Relaxed surfaces of Ga5P3Se3 (Pc)

Miller indices refer to the conventional cell with roughly a = 6.7 Å, b = 11.5 Å, c = 6.7 Å, beta = 109.5°. A slab's termination, or an adsorbate's site, needn't be the most stable one. Unless it was free, the lattice is the bulk crystal's, which may come from another functional.

A (010) slab (10 Ga, 6 P and 6 Se atoms), relaxed in r2SCAN+rVV10:
22
Lattice="6.6605 0 0 2.1989 6.2957 0 0 0 23.6887" pbc="T T F"
Se 4.491 0.718 6.925
Se 2.145 4.02 6.917
Ga 4.116 2.937 7.441
Se 1.053 0.762 8.808
Ga 3.391 0.045 8.923
Ga 1.148 3.206 8.916
P 5.572 3.974 8.95
Ga 0.033 0.039 10.899
P 4.473 0.83 10.877
Ga 4.476 3.192 10.905
P 2.248 3.975 10.864
Ga 3.363 0.039 12.79
P 1.143 0.83 12.812
Ga 1.145 3.192 12.784
P 5.578 3.975 12.824
P 2.242 3.974 14.739
Ga 0.061 0.045 14.765
Ga 4.478 3.206 14.772
Se 4.383 0.762 14.881
Ga 7.447 2.937 16.248
Se 1.16 0.718 16.764
Se 5.476 4.02 16.772
